Relaxed structures: amorphous SiO2/HfO2 with an oxide layer of 50% Nb and 50% Pm

Each slab has the added oxide between SiO2 below and HfO2 above. Learned potentials melted, quenched and relaxed it. DFT then relaxed only its middle, for up to 12 steps.

A slab (Hf24Nb4O112Pm4Si24), relaxed in r2SCAN:
168
Lattice="10.5 0 0 0 10.5 0 0 0 30" pbc="T T F"
O 8.244 7.063 5.347
O 8.393 4.509 5.357
O 7.973 9.884 5.431
O 0.347 5.81 5.568
O 7.394 2.097 5.699
O 5.726 4.216 5.832
O 3.001 4.612 5.861
Si 9.213 5.822 5.883
O 9.852 1.128 6.035
Si 7.237 3.66 6.136
Si 8.248 0.815 6.208
Si 8.273 8.459 6.188
O 0.649 3.451 6.279
Si 1.443 4.853 6.371
O 4.195 2.248 6.468
Si 4.308 3.884 6.555
O 9.821 8.393 6.625
Si 0.405 1.994 6.915
O 1.873 1.411 7.166
O 1.326 9.439 7.435
O 9.158 5.789 7.51
Si 3.43 1.327 7.556
O 7.431 8.527 7.604
O 7.485 3.846 7.748
O 3.8 10.243 7.66
O 7.784 0.582 7.761
O 1.698 5.361 7.902
Si 0.031 8.687 8.028
O 4.382 4.26 8.159
O 3.086 7.684 8.222
O 10.147 2.132 8.311
Si 2.68 9.255 8.283
Si 8.338 4.94 8.606
Si 7.905 9.722 8.642
Si 1.965 6.646 8.841
O 0.535 7.417 8.898
O 3.798 1.893 9.028
O 9.495 9.501 8.972
O 7.246 5.955 9.173
Si 4.568 3.234 9.445
O 9.3 4.184 9.686
O 6.049 2.609 9.812
Si 9.727 2.606 9.79
O 2.722 9.545 9.868
O 6.891 10.278 9.871
O 8.457 1.778 10.314
O 2.438 6.249 10.304
Si 6.926 1.354 10.414
O 5.267 7.434 10.385
Si 6.624 6.612 10.512
O 3.973 3.815 10.85
O 0.336 2.28 10.915
O 7.748 7.727 10.947
Pm 4.18 8.986 11.422
O 6.595 5.406 11.561
O 1.202 10.343 11.802
Si 2.073 6.484 11.855
O 0.813 7.549 11.881
O 6.503 1.406 11.998
O 9.301 9.344 12.066
Si 1.004 1.449 12.155
Si 3.021 3.737 12.209
O 2.427 2.238 12.305
O 1.877 4.915 12.33
Si 0.359 9.055 12.32
Si 8.004 8.408 12.37
O 3.234 7.188 12.721
Pm 6.227 3.782 12.81
O 6.838 9.432 12.887
O 4.053 4.007 13.426
O 8.295 7.244 13.464
O 0.242 1.426 13.563
O 3.906 10.158 13.572
Nb 7.224 0.697 13.807
O 7.957 2.543 13.96
O 0.455 9.03 13.954
O 6.394 5.511 14.432
Si 7.673 6.464 14.751
O 8.571 10.48 14.815
Pm 3.923 5.847 14.943
O 5.841 1.029 14.962
Hf 10.478 0.454 15.335
O 1.454 6.209 15.332
Nb 1.345 8.011 15.334
Nb 3.79 10.152 15.339
O 8.872 5.508 15.368
O 3.229 8.189 15.459
Hf 8.715 3.558 15.726
O 1.875 10.281 15.663
O 7.291 7.625 15.806
O 10.291 2.344 16.04
O 5.316 9.335 16.168
O 6.954 3.025 16.335
O 3.887 1.377 16.541
O 3.685 4.437 16.591
O 0.042 8.281 16.582
Si 6.074 8.037 16.797
O 5.084 6.726 16.86
Nb 5.761 1.789 17.007
O 9.977 0.235 17.393
O 9.094 3.879 17.724
Hf 2.997 2.905 17.798
Pm 10.497 5.907 17.809
O 5.075 3.108 18.149
O 6.473 0.648 18.219
O 1.768 1.203 18.24
Hf 10.37 2.125 18.237
O 1.188 3.759 18.151
O 6.538 8.401 18.247
Hf 4.965 5.348 18.355
Hf 10.268 9.078 18.593
O 9.098 7.457 18.698
O 1.387 7.745 18.681
O 6.878 5.234 18.94
O 3.028 5.24 19.009
O 8.759 1.946 19.372
O 3.148 2.63 19.816
Hf 8.066 3.885 19.77
O 4.83 6.748 19.862
Hf 7.446 7.915 19.9
O 3.268 9.593 19.94
O 8.67 9.705 19.881
O 10.215 5.104 19.959
Hf 2.989 7.578 19.971
Hf 7.221 0.705 20.115
Hf 2.246 0.768 20.171
O 0.602 10.017 20.234
O 6.563 2.62 20.292
Hf 1.726 4.302 20.267
O 0.661 2.395 20.507
O 6.372 9.372 20.898
O 1.798 6.323 21.042
O 6.995 6.704 21.442
O 9.224 7.865 21.555
O 8.694 3.821 21.738
O 3.543 4.292 21.884
O 3.56 0.912 22.043
O 6.174 0.91 21.993
O 8.881 1.015 22.021
O 6.071 4.357 22.002
O 3.61 7.762 22.008
Hf 9.968 9.822 21.958
O 0.789 4.385 22.226
Hf 0.119 6.381 22.209
Hf 5.05 2.639 22.379
Hf 5.156 6.172 22.409
Hf 10.218 2.583 22.486
O 0.861 0.726 22.551
Hf 4.957 9.851 22.722
O 0.882 8.329 22.756
Hf 7.731 7.593 23.081
O 5.756 8.12 23.211
Hf 7.643 4.285 23.404
O 9.035 6.018 23.417
Hf 2.336 4.388 23.529
O 8.47 9.493 23.52
Hf 7.51 0.972 23.557
Hf 2.436 1.108 23.69
Hf 2.576 7.734 23.666
O 3.683 2.709 23.919
O 6.404 2.724 23.887
O 3.761 6 23.928
O 6.605 5.959 23.907
O 8.879 2.642 24.039
O 1.307 6.143 23.97
O 1.206 2.717 24.091
O 3.137 9.689 24.114
O 5.894 0.029 24.297

A slab (Hf24Nb4O112Pm4Si24), relaxed in r2SCAN:
168
Lattice="10.5 0 0 0 10.5 0 0 0 30" pbc="T T F"
O 4.413 2.258 5.428
O 3.94 5.146 5.478
O 2.058 3.404 5.617
O 4.41 7.723 5.732
O 5.436 10.142 5.819
O 2.868 0.084 5.888
O 1.858 6.798 5.887
O 9.622 7.086 5.936
Si 3.628 3.621 5.962
O 0.536 1.276 6.125
O 7.02 7.79 6.093
Si 4.308 0.776 6.176
Si 3.434 6.524 6.214
O 0.703 9.109 6.306
Si 5.616 8.594 6.383
Si 0.883 2.815 6.546
O 10.113 3.799 6.457
O 7.891 5.193 6.566
Si 0.564 7.515 6.564
Si 1.424 10.497 6.625
Si 8.194 6.815 6.687
Si 8.693 3.921 7.231
O 8.135 2.381 7.278
O 3.928 3.719 7.551
O 4.317 1.161 7.768
O 3.536 6.479 7.824
O 5.439 8.671 8
O 1.507 2.741 8.062
O 1.609 0.13 8.247
O 0.491 7.145 8.16
O 6.822 0.281 8.296
O 8.406 7.182 8.268
Si 4.563 2.6 8.505
Si 7.302 1.797 8.562
O 6.127 2.892 8.603
O 8.848 4.271 8.791
Si 1.221 1.483 9.049
Si 9.74 7.282 9.206
Si 6.03 9.64 9.15
O 10.151 1.449 9.375
Si 3.679 6.566 9.452
O 5.322 6.649 9.88
O 4.118 2.606 10.003
O 7.241 9.098 10.023
O 7.835 1.815 10.104
O 2.717 7.642 10.111
O 3.289 5.147 10.203
O 9.977 5.997 10.193
Si 8.968 4.734 10.305
O 4.893 9.959 10.31
O 9.552 8.352 10.423
O 1.894 1.591 10.533
Si 9.334 1.984 10.66
O 7.441 4.991 10.703
O 9.641 3.51 11.106
Si 6.243 6.009 11.065
Si 3.225 2.201 11.25
Si 8.056 8.425 11.181
O 7.167 7.206 11.739
Si 3.619 4.984 11.804
Pm 1.35 7.283 11.934
Si 4.461 10.116 11.896
O 9.645 1.124 11.954
O 5.253 5.16 12.03
O 4.064 1.163 12.131
O 3.063 3.494 12.189
O 3.075 9.373 12.408
O 8.399 9.346 12.471
O 2.911 6.046 12.722
O 10.21 5.936 12.85
O 0.509 9.587 12.805
O 5.684 9.777 12.911
Si 9.614 10.385 12.936
Si 1.982 9.625 13.647
O 8.899 0.3 14.318
Nb 7.054 9.96 14.303
O 2.009 0.531 14.376
O 1.899 8.236 14.404
Nb 10.29 5.032 14.467
O 9.47 3.383 14.731
O 1.492 5.099 14.995
O 7.359 8.456 15.234
O 6.592 0.705 15.473
O 9.743 6.261 15.818
Pm 4.521 4.101 16.012
O 2.834 2.626 16.165
Nb 1.968 1.055 16.29
Pm 8.461 2.125 16.299
Pm 1.496 7.131 16.402
O 0.065 0.905 16.615
O 6.716 3.553 16.707
Hf 8.293 7.358 16.748
O 3.167 10.243 16.738
O 6.737 6.172 16.778
O 3.256 5.651 16.948
O 10.052 8.635 16.917
O 4.662 3.608 18.239
O 8.96 3.482 18.332
Hf 6.746 4.82 18.292
O 7.887 8.556 18.329
Hf 10.365 10.005 18.307
O 8.406 0.72 18.435
O 1.69 8.808 18.387
O 1.667 0.896 18.479
O 8.702 6.043 18.518
O 1.322 3.708 18.619
O 1.192 6.171 18.607
O 5.047 8.84 18.565
O 5.061 0.873 18.661
Hf 3.185 4.966 18.855
O 5.058 5.93 18.893
Hf 3.368 10.06 18.851
Hf 6.657 10.067 19.023
Nb 10.259 4.761 19.133
O 6.793 3.374 19.869
O 10.139 8.688 19.945
Hf 8.523 2.159 20.021
Hf 4.983 2.378 19.987
Hf 1.536 2.21 20.087
Hf 5.03 7.487 20.119
Hf 8.394 7.487 20.108
Hf 1.453 7.623 20.084
O 3.23 3.423 20.307
O 10.274 0.975 20.392
O 3.24 8.671 20.355
O 3.218 0.906 20.509
O 10.19 3.53 20.547
O 3.104 6.2 20.501
O 6.864 6.19 20.536
O 6.737 8.751 20.533
O 6.835 0.942 20.556
O 10.188 6.157 20.582
O 1.491 2.086 22.195
O 4.993 2.083 22.193
O 8.493 2.083 22.193
O 1.491 7.336 22.203
O 4.991 7.334 22.198
O 8.496 7.333 22.201
O 1.494 4.81 22.395
O 4.993 4.809 22.394
O 8.495 4.808 22.393
O 1.494 10.058 22.392
O 4.995 10.057 22.39
O 8.498 10.056 22.393
Hf 3.244 0.673 22.678
Hf 6.747 0.671 22.677
Hf 10.245 0.673 22.68
Hf 3.244 5.924 22.686
Hf 6.745 5.922 22.684
Hf 10.244 5.924 22.687
Hf 1.493 3.336 23.781
Hf 4.993 3.334 23.779
Hf 8.494 3.334 23.779
Hf 1.494 8.589 23.785
Hf 4.995 8.587 23.782
Hf 8.496 8.586 23.784
O 3.246 2.042 24.149
O 6.744 2.042 24.147
O 10.241 2.041 24.152
O 3.243 4.482 24.209
O 6.744 4.482 24.207
O 10.244 4.481 24.209
O 3.249 7.293 24.158
O 6.742 7.294 24.152
O 10.242 7.291 24.161
O 3.244 9.735 24.205
O 6.746 9.735 24.204
O 10.246 9.733 24.208

A slab (Hf24Nb4O112Pm4Si24), relaxed in r2SCAN:
168
Lattice="10.5 0 0 0 10.5 0 0 0 30" pbc="T T F"
O 0.461 9.756 5.358
O 0.655 1.933 5.463
O 9.621 7.134 5.553
O 3.019 0.403 5.791
O 9.746 4.379 5.857
Si 1.363 0.512 5.967
O 8.379 9.39 6.041
Si 9.87 8.713 6.052
Si 10.28 2.947 6.448
Si 9.252 5.818 6.501
O 5.738 10.232 6.471
Si 4.124 10.233 6.848
O 7.651 5.815 6.906
O 3.642 8.702 6.909
O 8.962 2.128 6.986
O 4.944 6.432 6.984
Si 7.14 9.61 7.098
O 2.16 6.698 7.447
O 0.056 8.493 7.504
O 1.25 0.537 7.584
Si 3.674 7.267 7.62
Si 6.43 6.566 7.699
O 0.745 3.134 7.764
O 6.796 8.162 7.762
O 10.139 5.967 7.857
Si 0.728 7.141 8.1
O 7.773 0.113 8.212
O 4.055 0.388 8.342
Si 8.644 1.46 8.438
Si 0.999 1.764 8.62
O 6.143 5.999 9.221
O 3.961 7.389 9.215
O 10.048 1.337 9.258
O 7.603 2.243 9.432
O 2.22 1.843 9.619
Si 3.23 0.566 9.709
O 0.904 7.518 9.68
O 2.356 9.742 9.994
Si 5.387 7.188 10.127
O 6.544 8.287 10.294
Si 1.567 8.574 10.747
O 4.207 0.965 10.889
Pm 8.68 7.679 10.925
Si 7.274 2.32 11.029
O 9.416 5.614 11.019
O 5.792 2.965 11.335
O 0.232 9.137 11.549
O 8.464 3.178 11.644
O 0.62 3.596 11.669
O 5.07 6.795 11.683
O 7.187 0.834 11.783
Si 4.482 2.189 11.928
Si 9.626 4.294 11.882
O 2.503 7.908 11.869
O 3.219 3.129 12.216
Si 1.852 3.904 12.706
O 2.024 5.52 12.657
O 7.612 7.215 12.685
Si 6.066 7.56 12.771
O 5.762 9.18 12.759
Si 6.244 0.202 12.947
O 4.974 1.257 13.2
Si 2.057 7.028 13.178
Si 0.188 9.27 13.247
O 9.575 4.513 13.507
O 9.133 9.521 13.549
O 0.673 7.741 13.669
O 1.24 10.379 13.787
O 1.462 3.474 14.218
O 5.695 6.905 14.237
O 9.394 1.647 14.324
O 6.742 0.286 14.513
O 3.055 7.118 14.461
O 4.169 4.704 14.716
Nb 9.936 3.229 14.878
Si 4.379 6.252 14.945
O 3.157 1.441 15.434
O 3.862 9.533 15.408
Nb 8.57 10.136 15.424
Nb 4.956 0.501 15.63
Nb 1.386 0.652 15.63
O 8.497 3.796 15.943
O 10.332 9.874 15.884
O 7.763 8.673 16.03
O 0.716 2.288 16.24
O 5.413 2.372 16.23
Pm 3.183 3.555 16.303
Pm 7.288 6.484 16.419
O 4.645 6.602 16.508
O 9.484 6.306 16.63
O 8.293 0.95 16.874
O 1.678 5.568 16.993
Pm 2.925 8.138 17.005
Hf 7.183 2.837 17.171
O 1.843 10.32 17.213
O 5.549 10.383 17.212
Si 0.182 6 17.569
O 6.422 4.627 17.662
O 0.757 7.276 18.511
O 3.582 4.265 18.643
O 6.684 7.073 18.619
O 6.597 1.781 18.838
O 8.612 2.938 18.775
O 0.079 4.882 18.802
O 3.572 9.45 18.849
Hf 8.849 0.752 18.937
O 3.561 1.516 18.857
O 3.576 6.843 18.928
O 0.282 1.703 19.014
Hf 5.273 5.607 19.02
Hf 5.297 0.239 19.254
Hf 1.776 0.323 19.322
Hf 2.035 5.459 19.277
O 10.235 9.766 19.343
O 7.39 9.837 19.401
Hf 10.257 3.277 20.269
Hf 7.009 8.098 20.342
Hf 3.616 2.828 20.387
O 5.46 4.111 20.363
Hf 0.181 8.12 20.378
Hf 7.192 3.023 20.488
O 1.788 3.957 20.536
Hf 3.611 8.203 20.487
O 8.857 7.349 20.749
O 1.859 9.285 20.685
O 5.298 9.299 20.7
O 5.338 6.763 20.833
O 2.098 1.452 20.938
O 8.759 1.536 20.862
O 5.258 1.551 20.915
O 8.676 4.272 20.905
O 1.825 6.743 20.871
O 0.086 2.718 22.542
O 3.583 2.719 22.54
O 7.085 2.72 22.54
O 0.088 7.97 22.536
O 3.586 7.969 22.538
O 7.088 7.971 22.537
O 0.085 0.191 22.736
O 3.585 0.192 22.733
O 7.087 0.194 22.734
O 0.082 5.442 22.737
O 3.586 5.442 22.735
O 7.083 5.442 22.735
Hf 1.835 1.306 23.024
Hf 5.336 1.307 23.022
Hf 8.837 1.307 23.025
Hf 1.834 6.556 23.02
Hf 5.335 6.558 23.021
Hf 8.833 6.556 23.023
Hf 0.084 3.97 24.126
Hf 3.584 3.97 24.125
Hf 7.082 3.97 24.125
Hf 0.085 9.218 24.123
Hf 3.585 9.22 24.122
Hf 7.086 9.221 24.122
O 1.835 2.674 24.497
O 5.334 2.674 24.495
O 8.836 2.675 24.497
O 1.835 5.116 24.548
O 5.334 5.116 24.549
O 1.834 7.924 24.491
O 5.337 7.926 24.492
O 8.835 7.925 24.493
O 1.836 10.365 24.55
O 5.335 10.366 24.547
O 8.831 5.116 24.551
O 8.834 10.367 24.552

A slab (Hf24Nb4O112Pm4Si24), relaxed in r2SCAN:
168
Lattice="10.5 0 0 0 10.5 0 0 0 30" pbc="T T F"
O 3.448 8.718 5.364
O 0.634 7.739 5.519
O 6.03 9.548 5.494
O 8.596 8.468 5.852
O 4.009 0.845 5.96
O 7.993 0.663 6.125
Si 2.166 7.961 6.09
Si 4.506 9.771 6.075
O 9.42 3.087 6.244
O 9.349 5.873 6.335
O 2.666 6.396 6.316
Si 7.485 9.611 6.266
O 3.148 3.468 6.428
Si 9.773 7.464 6.408
O 10.472 0.589 6.51
Si 9.185 1.55 6.803
Si 3.411 1.947 7.023
Si 9.834 4.478 7.049
Si 2.521 4.906 7.024
O 0.948 4.583 7.198
O 1.863 9.152 7.204
Si 1.078 0.036 7.565
O 2.069 1.305 7.681
O 4.611 9.432 7.673
O 7.209 9.273 7.829
O 10.144 7.732 7.985
O 4.399 2.02 8.32
O 8.902 1.745 8.403
O 3.348 5.159 8.381
O 9.188 4.302 8.537
Si 5.838 8.989 8.627
O 0.243 10.16 8.905
O 5.655 7.423 9.016
Si 0.058 8.597 9.293
Si 8.818 2.989 9.421
Si 3.869 2.334 9.809
O 2.514 3.189 9.768
Si 2.457 4.808 9.773
O 5.754 9.902 9.957
O 7.347 2.963 10.055
O 1.37 8.064 10.115
O 9.22 8.631 10.12
O 0.922 5.009 10.358
O 6.385 5.297 10.411
O 3.593 0.958 10.564
Si 6.019 6.858 10.585
O 9.83 2.896 10.698
O 3.333 5.717 10.707
O 4.862 3.165 10.773
Si 6.341 3.8 10.996
Si 4.644 10.33 11.053
O 7.274 7.611 11.247
O 3.622 9.11 11.274
Si 0.246 4.034 11.514
Si 2.07 8.666 11.486
Si 8.572 8.494 11.555
O 5.006 7.006 11.864
O 1.176 9.864 12.004
O 8.146 9.995 12.07
Si 3.599 6.265 12.186
O 5.526 0.47 12.262
O 1.268 3.083 12.312
O 2.365 7.367 12.549
O 6.542 3.599 12.579
O 9.831 4.821 12.62
O 9.643 7.99 12.619
Pm 0.33 1.176 12.823
O 3.55 5.05 13.185
Nb 7.179 0.508 13.356
O 8.524 1.764 13.543
Pm 4.295 3.096 13.711
O 2.631 1.142 13.8
Pm 10.36 6.563 14.002
Pm 7.914 4.088 14.395
O 8.026 6.601 14.476
O 5.986 1.053 14.725
O 7.445 9.427 14.662
O 4.604 6.925 14.838
O 1.622 9.045 14.851
O 5.752 4.238 15.098
O 4.07 9.536 15.106
O 2.382 3.251 15.273
O 1.77 6.22 15.253
Nb 3.002 7.734 15.302
Nb 2.417 0.27 15.358
Si 7.848 7.927 15.383
O 0.57 0.807 15.852
O 10.28 4.582 16.027
Hf 5.77 9.941 16.042
Hf 5.561 5.814 16.249
Nb 1.707 4.535 16.275
O 6.503 7.915 16.311
O 9.216 8.08 16.268
O 8.186 2.862 16.357
O 3.374 0.932 16.808
O 3.695 5.122 16.846
O 7.542 5.338 16.835
O 8.721 0.445 17.142
O 3.043 7.956 17.068
Si 10.319 0.807 17.306
O 6.199 1.079 17.284
Si 7.673 1.684 17.336
Hf 8.861 4.361 17.795
O 5.076 9.567 17.899
O 0.006 2.221 18.072
O 1.742 4.158 18.171
O 0.307 9.949 18.167
O 10.211 6.158 18.343
Hf 9.607 8.038 18.281
O 5.357 6.27 18.38
O 4.804 2.974 18.617
Hf 4.274 0.864 18.704
O 7.869 2.436 18.765
Hf 3.765 4.735 18.902
Hf 4.17 8.058 18.852
O 7.98 7.756 19.22
O 2.802 6.613 19.254
O 2.449 1.397 19.498
O 7.692 4.752 19.513
O 3.164 9.598 19.584
Hf 1.088 2.836 19.866
Hf 6.34 2.994 19.986
Hf 1.076 6.013 19.983
Hf 6.69 6.43 19.989
Hf 1.298 10.084 20.017
O 0.344 8.109 20.125
O 5.391 1.208 20.367
O 2.452 4.381 20.41
O 10.354 4.435 20.402
O 0.08 1.101 20.51
O 5.267 4.7 20.465
O 5.277 7.869 20.475
O 1.214 2.827 22.095
O 6.463 2.817 22.096
O 1.216 6.315 22.09
O 6.465 6.319 22.093
O 1.216 9.818 22.094
O 6.466 9.813 22.095
O 3.938 2.816 22.289
O 9.186 2.821 22.286
O 3.94 6.316 22.286
O 9.189 6.319 22.283
O 3.94 9.815 22.286
O 9.191 9.821 22.289
Hf 5.055 1.066 22.58
Hf 10.304 1.072 22.579
Hf 5.055 4.568 22.579
Hf 10.307 4.57 22.576
Hf 5.058 8.066 22.579
Hf 10.307 8.067 22.574
Hf 2.47 2.818 23.677
Hf 7.72 2.818 23.679
Hf 2.471 6.316 23.675
Hf 7.723 6.317 23.676
Hf 2.471 9.815 23.677
Hf 7.721 9.816 23.678
O 1.177 1.073 24.048
O 6.427 1.067 24.049
O 6.43 4.57 24.049
O 1.179 8.067 24.046
O 3.617 1.064 24.102
O 8.868 1.069 24.104
O 1.179 4.574 24.052
O 3.62 4.566 24.103
O 8.871 4.568 24.102
O 3.62 8.066 24.103
O 6.43 8.068 24.053
O 8.871 8.066 24.099

A slab (Hf24Nb4O112Pm4Si24), relaxed in r2SCAN:
168
Lattice="10.5 0 0 0 10.5 0 0 0 30" pbc="T T F"
O 0.962 0.732 5.532
O 6.463 9.793 5.479
O 8.982 10.395 5.54
O 8.366 7.775 5.717
O 3.79 0.089 5.761
O 9.45 2.54 5.781
O 7.145 3.904 5.86
Si 9.97 1.032 6.14
O 9.337 5.275 6.09
Si 7.912 9.303 6.058
O 4.889 5.607 6.163
O 4.597 8.189 6.207
Si 5.062 9.721 6.317
Si 2.286 0.317 6.397
O 4.737 3.018 6.403
Si 8.681 3.822 6.428
Si 5.747 4.28 6.595
Si 9.066 6.73 6.772
Si 4.341 6.861 7.068
O 0.046 7.358 7.102
O 1.889 9.407 7.108
O 2.49 1.681 7.27
O 2.732 6.909 7.413
Si 3.699 2.698 7.593
Si 1.471 7.931 7.666
O 7.829 9.237 7.692
O 9.979 0.842 7.756
O 5.452 10.163 7.856
O 8.748 3.639 8.048
O 8.011 6.479 8.031
O 3.157 4.156 8.133
O 6.177 4.528 8.145
O 5.326 6.929 8.378
Si 6.807 9.943 8.746
O 4.516 2.015 8.812
O 0.675 4.201 8.772
Si 6.609 5.971 8.752
O 7.459 0.941 8.919
Si 9.096 0.835 9.188
Si 9.697 3.748 9.346
O 1.469 8.197 9.272
Si 2.1 3.769 9.395
O 2.258 2.147 9.806
Si 3.688 1.411 10.046
O 9.599 2.227 9.95
O 3.76 10.26 10.047
O 6.362 9.248 10.138
O 9.095 9.981 10.07
O 9.334 4.926 10.424
O 6.688 6.207 10.351
O 4.448 7.685 10.829
Si 1.036 8.542 10.759
Si 4.811 9.236 10.755
O 2.215 4.376 10.883
O 10.339 7.452 11.069
O 0.921 10.164 11.062
O 4.343 1.843 11.489
Si 5.507 6.559 11.456
Si 9.805 5.911 11.675
Pm 8.283 8.728 11.906
O 4.815 5.248 11.961
O 2.112 8.156 11.971
O 0.919 2.289 12.217
O 5.105 9.917 12.207
Si 0.637 0.686 12.34
Si 1.548 3.852 12.315
O 0.362 4.981 12.505
Si 5.143 0.98 12.634
O 8.689 6.564 12.59
O 6.198 7.443 12.648
O 9.664 0.331 12.908
O 6.503 1.764 12.979
O 1.743 0.054 13.439
O 2.619 3.879 13.482
Pm 4.816 3.873 13.621
Nb 2.058 8.736 13.74
O 7.253 9.507 13.901
O 4.306 1.086 14.002
O 7.237 4.593 13.993
O 0.384 8.167 14.347
Pm 8.139 1.099 14.416
O 3.739 8.401 14.423
Hf 5.936 8.122 14.522
O 5.13 5.991 15.128
Nb 7.958 5.213 15.457
O 7.557 7.201 15.534
O 8.951 3.413 15.644
Hf 4.558 0.888 15.926
O 9.807 6.014 15.851
O 4.303 2.943 16.005
Hf 9.67 8.041 16.01
O 5.493 9.47 16.154
O 6.629 1.355 16.251
O 8.597 9.783 16.321
O 2.591 0.951 16.476
O 1.062 8.92 16.693
O 6.685 4.476 16.826
O 2.918 5.166 16.778
Nb 4.791 5.397 16.847
O 0.731 3.267 16.967
Si 9.616 3.264 17.122
Hf 2.687 3.022 17.37
Hf 6.99 10.002 17.42
Nb 1.607 10.332 17.767
O 8.724 2.159 17.861
Pm 0.802 5.774 17.864
Hf 6.453 2.554 18.041
O 5.068 6.855 17.958
O 9.834 7.584 18.03
O 4.988 0.946 18.098
O 9.374 4.576 18.108
O 4.66 3.828 18.267
O 0.051 0.485 18.43
O 7.28 8.528 18.8
O 2.531 1.704 18.901
O 7.265 0.724 19.046
O 2.143 4.372 19.105
O 2.679 9.601 19.063
O 7.029 3.484 19.64
Hf 3.94 0.581 19.846
Hf 9.116 0.94 19.77
Hf 5.758 7.519 19.77
Hf 8.982 7.739 19.827
Hf 8.617 4.482 20.047
Hf 3.797 4.205 20.078
O 7.443 6.326 20.067
O 10.072 6.054 20.341
O 9.76 2.691 20.443
O 5.026 9.362 20.385
O 9.675 9.537 20.431
O 4.629 2.417 20.511
O 4.697 5.937 20.467
O 3.483 0.752 22.107
O 8.736 0.758 22.092
O 3.484 4.241 22.113
O 8.736 4.253 22.093
O 3.486 7.739 22.106
O 8.739 7.751 22.09
O 0.761 0.754 22.302
O 6.007 0.753 22.29
O 0.762 4.252 22.305
O 6.009 4.252 22.296
O 6.01 7.75 22.286
O 0.764 7.754 22.297
Hf 4.889 2.501 22.592
Hf 10.146 2.504 22.584
Hf 4.892 6 22.591
Hf 10.147 6.004 22.58
Hf 4.893 9.5 22.584
Hf 10.148 9.503 22.581
Hf 2.229 0.749 23.693
Hf 7.477 0.754 23.675
Hf 2.227 4.248 23.697
Hf 7.481 4.254 23.677
Hf 2.229 7.749 23.691
Hf 7.48 7.753 23.672
O 8.768 2.507 24.049
O 8.768 6.007 24.044
O 8.768 9.504 24.042
O 1.077 2.501 24.121
O 3.52 2.494 24.07
O 6.328 2.503 24.112
O 1.076 6.004 24.117
O 3.519 5.998 24.066
O 6.329 6.007 24.112
O 1.078 9.501 24.119
O 3.52 9.495 24.054
O 6.329 9.503 24.105
